Relaxed structures: Fd-3m LiGa(110) on Pa-3 MgSe2(100)

3 cells of LiGa(110) on 2 of MgSe2(100), with [001] along [010]; the film is strained by +4.9% and −1.1% in the plane and −1.3% along its normal. The learned potential PET-MAD placed the film on the substrate, for up to three pairs of terminations. DFT then relaxed up to 6 Å on each side of the interface, with the rest of the substrate held and the rest of the film rigid, and the same atoms of each slab alone.

The interface (36 Ga, 36 Li, 24 Mg and 48 Se atoms), relaxed in r2SCAN+rVV10:
144
Lattice="6.4411 0 0 0 12.8822 0 0 0 44.8" pbc="T T F"
Se 5.731 0.814 6.754
Se 3.928 4.031 6.75
Se 5.731 7.255 6.754
Se 3.928 10.472 6.75
Mg 3.337 0.027 7.681
Mg 6.322 3.251 7.681
Mg 3.337 6.468 7.681
Mg 6.322 9.692 7.681
Se 2.534 2.607 8.072
Se 0.686 5.831 8.075
Se 2.534 9.049 8.072
Se 0.686 12.272 8.075
Se 5.732 2.509 10.105
Se 3.929 5.727 10.107
Se 5.732 8.95 10.105
Se 3.929 12.168 10.107
Mg 3.185 3.2 10.698
Mg 0.034 6.424 10.701
Mg 3.185 9.642 10.698
Mg 0.034 12.865 10.701
Se 2.534 0.686 11.426
Se 0.686 3.907 11.426
Se 2.534 7.127 11.426
Se 0.686 10.348 11.426
Se 5.755 0.686 13.274
Se 3.907 3.907 13.274
Se 5.755 7.127 13.274
Se 3.907 10.348 13.274
Mg 3.22 0 13.96
Mg 0 3.22 13.96
Mg 3.22 6.441 13.96
Mg 0 9.662 13.96
Se 2.534 2.534 14.646
Se 0.686 5.755 14.646
Se 2.534 8.976 14.646
Se 0.686 12.196 14.646
Se 5.755 2.534 16.494
Se 3.907 5.755 16.494
Se 5.755 8.976 16.494
Se 3.907 12.196 16.494
Mg 0 0 17.181
Mg 3.22 3.22 17.181
Mg 0 6.441 17.181
Mg 3.22 9.662 17.181
Se 2.534 0.686 17.867
Se 0.686 3.907 17.867
Se 2.534 7.127 17.867
Se 0.686 10.348 17.867
Se 5.713 0.69 19.659
Se 3.884 3.95 19.733
Se 5.746 7.168 19.696
Se 3.929 10.356 19.669
Mg 3.235 0.001 20.406
Mg 6.376 3.187 20.42
Mg 6.436 9.701 20.408
Mg 3.276 6.433 20.535
Se 2.474 2.546 21.03
Se 2.541 8.974 21.015
Se 0.683 12.241 21.02
Se 0.682 5.787 21.067
Se 5.74 2.234 22.995
Se 3.548 12.499 22.967
Se 6.084 9.423 23.067
Mg 3.599 9.978 23.132
Mg 6.179 6.798 23.238
Se 3.747 5.938 23.311
Mg 3.27 3.317 23.414
Mg 6.025 12.197 23.455
Se 0.566 4.003 23.989
Li 5.243 5.105 25.271
Li 3.139 7.367 25.401
Li 2.78 12.464 25.361
Li 0.255 1.819 25.535
Li 0.317 9.398 25.498
Se 2.729 9.865 25.506
Se 2.76 2.166 25.711
Se 0.748 6.757 25.652
Li 1.825 4.451 26.554
Ga 5.971 12.13 26.82
Ga 4.405 9.933 27.225
Ga 4.402 1.403 27.298
Ga 5.766 7.607 27.44
Ga 5.741 3.549 27.608
Ga 4.216 5.593 27.62
Li 6.215 9.989 28.913
Li 4.216 12.065 28.943
Ga 1.213 12.108 28.968
Li 6.09 1.298 29.146
Ga 2.676 1.321 29.345
Ga 1.161 3.458 29.332
Li 4.078 7.78 29.262
Ga 2.669 9.943 29.27
Li 3.987 3.511 29.414
Li 6.116 5.635 29.359
Ga 2.491 5.652 29.384
Ga 1.1 7.814 29.371
Li 2.677 12.066 31.318
Li 0.995 9.95 31.394
Ga 4.32 9.954 31.412
Ga 5.861 12.085 31.377
Li 1.009 1.314 31.46
Ga 4.3 1.327 31.46
Li 2.637 3.478 31.538
Ga 5.859 3.479 31.451
Li 1.03 5.665 31.544
Ga 4.286 5.652 31.461
Li 2.691 7.838 31.498
Ga 5.86 7.807 31.477
Li 5.864 1.35 33.62
Ga 2.667 1.35 33.63
Ga 1.039 3.497 33.629
Li 4.283 3.498 33.621
Ga 2.667 5.644 33.63
Li 5.864 5.644 33.62
Ga 1.039 7.791 33.629
Li 4.283 7.792 33.621
Ga 2.667 9.938 33.63
Li 5.864 9.938 33.62
Ga 1.039 12.085 33.629
Li 4.283 12.086 33.621
Li 0.997 1.355 35.717
Li 2.707 3.502 35.711
Li 0.997 5.649 35.717
Li 2.707 7.796 35.711
Li 0.997 9.943 35.717
Li 2.707 12.09 35.711
Ga 4.305 1.353 35.829
Ga 5.84 3.501 35.831
Ga 4.305 5.647 35.829
Ga 5.84 7.795 35.831
Ga 4.305 9.941 35.829
Ga 5.84 12.089 35.831
Ga 2.544 1.356 37.87
Ga 1.164 3.502 37.861
Ga 2.544 5.65 37.87
Ga 1.164 7.796 37.861
Ga 2.544 9.944 37.87
Ga 1.164 12.09 37.861
Li 6.068 1.355 38.122
Li 4.076 3.505 38.121
Li 6.068 5.649 38.122
Li 4.076 7.799 38.121
Li 6.068 9.944 38.122
Li 4.076 12.093 38.121

The strained slab of Fd-3m LiGa(110) alone (36 Ga and 36 Li atoms), relaxed in r2SCAN+rVV10:
72
Lattice="6.4411 0 0 0 12.8822 0 0 0 25.6" pbc="T T F"
Li 0.809 1.346 7.105
Li 2.876 3.493 7.108
Li 0.809 5.64 7.105
Li 2.876 7.787 7.108
Li 0.809 9.934 7.105
Li 2.876 12.081 7.108
Ga 4.39 1.346 7.498
Ga 5.74 3.493 7.495
Ga 4.39 5.64 7.498
Ga 5.74 7.787 7.495
Ga 4.39 9.934 7.498
Ga 5.74 12.081 7.495
Ga 2.593 1.346 9.439
Ga 1.094 3.493 9.441
Ga 2.593 5.64 9.439
Ga 1.094 7.787 9.441
Ga 2.593 9.934 9.439
Ga 1.094 12.081 9.441
Li 5.951 1.346 9.607
Li 4.18 3.493 9.605
Li 5.951 5.64 9.607
Li 4.18 7.787 9.605
Li 5.951 9.934 9.607
Li 4.18 12.081 9.605
Li 1.068 1.343 11.709
Ga 4.251 1.343 11.693
Li 2.623 3.49 11.708
Ga 5.879 3.49 11.694
Li 1.068 5.637 11.709
Ga 4.251 5.638 11.693
Li 2.623 7.784 11.708
Ga 5.879 7.784 11.694
Li 1.068 9.931 11.709
Ga 4.251 9.931 11.693
Li 2.623 12.078 11.708
Ga 5.879 12.079 11.694
Ga 2.659 1.342 13.879
Li 5.855 1.341 13.869
Ga 1.03 3.488 13.878
Li 4.274 3.489 13.87
Ga 2.659 5.636 13.879
Li 5.855 5.635 13.869
Ga 1.03 7.782 13.878
Li 4.274 7.783 13.87
Ga 2.659 9.93 13.879
Li 5.855 9.929 13.869
Ga 1.03 12.076 13.878
Li 4.274 12.077 13.87
Li 0.989 1.346 15.966
Li 2.698 3.493 15.96
Li 0.989 5.64 15.966
Li 2.698 7.787 15.96
Li 0.989 9.934 15.966
Li 2.698 12.081 15.96
Ga 4.297 1.345 16.078
Ga 5.831 3.492 16.08
Ga 4.297 5.639 16.078
Ga 5.831 7.786 16.08
Ga 4.297 9.933 16.078
Ga 5.831 12.08 16.08
Ga 2.535 1.347 18.119
Ga 1.155 3.493 18.11
Ga 2.535 5.641 18.119
Ga 1.155 7.787 18.11
Ga 2.535 9.935 18.119
Ga 1.155 12.082 18.11
Li 6.06 1.347 18.371
Li 4.068 3.496 18.37
Li 6.06 5.641 18.371
Li 4.068 7.79 18.37
Li 6.06 9.935 18.371
Li 4.068 12.084 18.37
